Relaxed crystal structures

ScMgRhPt (F-43m), relaxed in r2SCAN:
{"group": "F-43m", "cell": {"a": 6.35}, "sites": [["Rh", "4a", 0, 0, 0], ["Mg", "4c", 0.25, 0.25, 0.25], ["Pt", "4b", 0.5, 0.5, 0.5], ["Sc", "4d", 0.75, 0.75, 0.75]]}

ScMgIrPt (F-43m), relaxed in r2SCAN:
{"group": "F-43m", "cell": {"a": 6.353}, "sites": [["Ir", "4a", 0, 0, 0], ["Mg", "4c", 0.25, 0.25, 0.25], ["Pt", "4b", 0.5, 0.5, 0.5], ["Sc", "4d", 0.75, 0.75, 0.75]]}

LiZrRhPt (F-43m), relaxed in r2SCAN:
{"group": "F-43m", "cell": {"a": 6.298}, "sites": [["Rh", "4a", 0, 0, 0], ["Li", "4c", 0.25, 0.25, 0.25], ["Pt", "4b", 0.5, 0.5, 0.5], ["Zr", "4d", 0.75, 0.75, 0.75]]}

ScRhPtZn (F-43m), relaxed in r2SCAN:
{"group": "F-43m", "cell": {"a": 6.239}, "sites": [["Rh", "4a", 0, 0, 0], ["Zn", "4c", 0.25, 0.25, 0.25], ["Pt", "4b", 0.5, 0.5, 0.5], ["Sc", "4d", 0.75, 0.75, 0.75]]}

LiZrIrPt (F-43m), relaxed in r2SCAN:
{"group": "F-43m", "cell": {"a": 6.312}, "sites": [["Ir", "4a", 0, 0, 0], ["Li", "4c", 0.25, 0.25, 0.25], ["Pt", "4b", 0.5, 0.5, 0.5], ["Zr", "4d", 0.75, 0.75, 0.75]]}

LuScRuPt (F-43m), relaxed in r2SCAN:
{"group": "F-43m", "cell": {"a": 6.582}, "sites": [["Ru", "4a", 0, 0, 0], ["Lu", "4c", 0.25, 0.25, 0.25], ["Pt", "4b", 0.5, 0.5, 0.5], ["Sc", "4d", 0.75, 0.75, 0.75]]}

LuYRuPt (F-43m), relaxed in r2SCAN:
{"group": "F-43m", "cell": {"a": 6.785}, "sites": [["Ru", "4a", 0, 0, 0], ["Lu", "4c", 0.25, 0.25, 0.25], ["Pt", "4b", 0.5, 0.5, 0.5], ["Y", "4d", 0.75, 0.75, 0.75]]}

LuScOsPt (F-43m), relaxed in PBEsol:
{"group": "F-43m", "cell": {"a": 6.541}, "sites": [["Os", "4a", 0, 0, 0], ["Lu", "4c", 0.25, 0.25, 0.25], ["Pt", "4b", 0.5, 0.5, 0.5], ["Sc", "4d", 0.75, 0.75, 0.75]]}

LuMgRhPt (F-43m), relaxed in PBEsol:
{"group": "F-43m", "cell": {"a": 6.469}, "sites": [["Rh", "4a", 0, 0, 0], ["Mg", "4c", 0.25, 0.25, 0.25], ["Pt", "4b", 0.5, 0.5, 0.5], ["Lu", "4d", 0.75, 0.75, 0.75]]}

CaLuRhPt (F-43m), relaxed in r2SCAN:
{"group": "F-43m", "cell": {"a": 6.77}, "sites": [["Rh", "4a", 0, 0, 0], ["Lu", "4c", 0.25, 0.25, 0.25], ["Pt", "4b", 0.5, 0.5, 0.5], ["Ca", "4d", 0.75, 0.75, 0.75]]}

LiHfRhPt (F-43m), relaxed in PBEsol:
{"group": "F-43m", "cell": {"a": 6.223}, "sites": [["Rh", "4a", 0, 0, 0], ["Li", "4c", 0.25, 0.25, 0.25], ["Pt", "4b", 0.5, 0.5, 0.5], ["Hf", "4d", 0.75, 0.75, 0.75]]}

LiScPdPt (F-43m), relaxed in PBEsol:
{"group": "F-43m", "cell": {"a": 6.247}, "sites": [["Pd", "4a", 0, 0, 0], ["Li", "4c", 0.25, 0.25, 0.25], ["Pt", "4b", 0.5, 0.5, 0.5], ["Sc", "4d", 0.75, 0.75, 0.75]]}

ScMgRhPt (P42/mmc), relaxed in r2SCAN:
{"group": "P4_2/mmc", "cell": {"a": 4.409, "c": 6.605}, "sites": [["Sc", "2c", 0, 0.5, 0], ["Mg", "2d", 0, 0.5, 0.5], ["Rh", "2e", 0, 0, 0.25], ["Pt", "2f", 0.5, 0.5, 0.25]]}

ScMgRhPt (P4/nmm), relaxed in r2SCAN:
{"group": "P4/nmm", "origin": 2, "cell": {"a": 4.549, "c": 6.206}, "sites": [["Mg", "2c", 0.25, 0.25, 0.249], ["Sc", "2c", 0.25, 0.25, 0.7576], ["Rh", "2a", 0.75, 0.25, 0], ["Pt", "2b", 0.75, 0.25, 0.5]]}
